Relaxed crystal structures

CuMn2O6 (P-31m), relaxed in r2SCAN:
{"group": "P-31m", "cell": {"a": 4.786, "c": 4.199}, "sites": [["Cu", "1a", 0, 0, 0], ["Mn", "2d", "1/3", "2/3", 0.5], ["O", "6k", 0.354, 0, 0.2568]]}

Mn3ReO6 (R3), relaxed in r2SCAN:
{"group": "R3", "cell": {"a": 5.233, "c": 13.933}, "sites": [["Mn", "3a", 0, 0, 0.362], ["Mn", "3a", 0, 0, 0.6464], ["Mn", "3a", 0, 0, 0.8645], ["Re", "3a", 0, 0, 0.1523], ["O", "9b", 0.2803, 0.9823, 0.2448], ["O", "9b", 0.6628, 0.9663, 0.7497]]}

Mn3InO4 (P-43m), relaxed in r2SCAN:
{"group": "P-43m", "cell": {"a": 4.81}, "sites": [["In", "1a", 0, 0, 0], ["Mn", "3c", 0, 0.5, 0.5], ["O", "4e", 0.2592, 0.2592, 0.2592]]}

CuMn3O4 (R3m), relaxed in r2SCAN:
{"group": "R3m", "cell": {"a": 6.619, "c": 7.762}, "sites": [["Cu", "3a", 0, 0, 0], ["Mn", "9b", 0.1664, 0.8336, 0.3539], ["O", "3a", 0, 0, 0.2854], ["O", "9b", 0.1638, 0.8362, 0.6147]]}

LiMn4O5 (C2/m), relaxed in r2SCAN:
{"group": "C2/m", "cell": {"a": 9.522, "b": 4.19, "c": 6.734, "beta": 131.67}, "sites": [["Li", "2a", 0, 0, 0], ["Mn", "4i", 0.2095, 0, 0.6099], ["Mn", "4i", 0.3971, 0, 0.1904], ["O", "2b", 0, 0.5, 0], ["O", "4i", 0.1024, 0, 0.7952], ["O", "4i", 0.3005, 0, 0.4025]]}

Mn2VO4 (C2/m), relaxed in r2SCAN:
{"group": "C2/m", "cell": {"a": 6.142, "b": 8.516, "c": 2.966, "beta": 93.8}, "sites": [["Mn", "4e", 0.25, 0.25, 0], ["V", "2c", 0, 0, 0.5], ["O", "4h", 0, 0.2376, 0.5], ["O", "4i", 0.2096, 0, 0.0421]]}

NaMn3O4 (C2/m), relaxed in r2SCAN:
{"group": "C2/m", "cell": {"a": 5.602, "b": 2.976, "c": 10.46, "beta": 95.23}, "sites": [["Na", "2a", 0, 0, 0], ["Mn", "2d", 0, 0.5, 0.5], ["Mn", "4i", 0.7131, 0, 0.2462], ["O", "4i", 0.3587, 0, 0.1525], ["O", "4i", 0.1318, 0, 0.3843]]}

NaMn3O4 (Pc), relaxed in r2SCAN:
{"group": "Pc", "cell": {"a": 5.376, "b": 5.532, "c": 8.759, "beta": 127.19}, "sites": [["Na", "2a", 0, 0.1645, 0], ["Mn", "2a", 0.2405, 0.3316, 0.743], ["Mn", "2a", 0.4726, 0.1676, 0.4872], ["Mn", "2a", 0.7452, 0.3602, 0.2389], ["O", "2a", 0.1125, 0.2393, 0.4965], ["O", "2a", 0.4085, 0.3564, 0.2707], ["O", "2a", 0.5407, 0.1875, 0.9862], ["O", "2a", 0.8622, 0.2979, 0.7181]]}
